Relaxed structures: Al0.9375Ga0.0625As0.3125P0.6875/Al0.0625Ga0.9375As on GaAs(001)

Each layer is strained to the substrate's lattice, and an alloy is one quasirandom cell.

A superlattice of the two layers (Al25As33Ga23P15), relaxed in r2SCAN:
96
Lattice="7.9917 0 0 0 7.9917 0 0 0 33.139" pbc="T T T"
Al 4.037 4.006 0.647
Al 7.952 3.996 0.628
Al 3.999 7.98 0.689
Al 7.989 7.99 0.672
As 1.99 4.005 2.002
P 6.004 4.006 1.989
P 1.989 7.981 2.005
P 6.003 7.982 2.006
Al 1.994 1.955 3.347
Al 5.999 2.005 3.298
Al 6.037 5.987 3.338
Al 1.953 6.035 3.385
As 4.013 2.003 4.726
As 7.976 2.002 4.732
As 4.01 5.991 4.726
P 7.976 5.992 4.733
Al 4.049 0 6.118
Al 3.999 3.998 6.147
Al 7.989 4.037 6.114
Al 7.941 7.953 6.086
As 1.992 7.983 7.45
P 1.992 4.006 7.451
P 6.001 4.003 7.455
P 6.003 7.986 7.461
Ga 1.992 2.041 8.808
Al 6 1.997 8.768
Al 1.999 5.952 8.824
Al 5.994 5.996 8.777
P 4.011 2 10.111
P 7.977 2 10.109
P 4.012 5.993 10.109
P 7.977 5.993 10.108
Al 7.989 0.001 11.423
Al 4.046 4.002 11.417
Al 7.943 3.996 11.409
Al 3.998 7.986 11.433
P 1.99 7.984 12.748
As 1.993 4.004 12.759
P 6 4.003 12.775
P 6.001 7.987 12.751
Al 1.994 1.953 14.093
Al 5.997 1.993 14.062
Al 1.951 6.038 14.129
Al 6.038 6.002 14.097
As 4.003 1.987 15.479
As 7.983 1.987 15.483
As 4.002 6.007 15.472
P 7.982 6.005 15.478
Ga -0.001 4.038 16.843
Ga 3.995 4.001 16.873
Al 7.982 7.948 16.857
Ga 4.004 7.988 16.901
As 1.99 4.005 18.271
As 6 4.005 18.273
As 1.985 7.983 18.276
As 6.005 7.983 18.293
Ga 1.989 1.998 19.676
Ga 6.001 2.001 19.682
Ga 1.998 5.994 19.693
Ga 5.992 5.99 19.699
As 0.001 1.999 21.1
As 3.994 2 21.083
As 0.001 5.992 21.104
As 3.994 5.99 21.103
Ga 0 0 22.508
Ga 3.995 0.003 22.502
Ga 0.001 3.994 22.51
Ga 3.995 3.991 22.504
As 1.999 0.001 23.917
As 5.992 0.001 23.917
As 2 3.994 23.916
As 5.991 3.994 23.916
Ga 1.998 2 25.326
Ga 5.993 1.999 25.328
Ga 1.999 5.991 25.324
Ga 5.993 5.991 25.326
As 0.001 1.997 26.739
As 3.994 1.999 26.738
As 0.001 5.994 26.74
As 3.994 5.992 26.738
Al 0.005 0 28.148
Ga 3.992 0 28.147
Ga 0 3.994 28.151
Ga 3.996 3.995 28.152
As 5.994 0.001 29.545
As 1.998 0.002 29.564
As 2 3.993 29.568
As 5.992 3.994 29.565
Ga 2.005 1.996 30.985
Ga 5.988 1.986 30.97
Ga 2 5.995 30.976
Ga 5.992 6.004 30.962
As 4.004 1.987 32.407
As 7.985 1.986 32.385
As 4.003 6.004 32.386
As 7.985 6.005 32.381
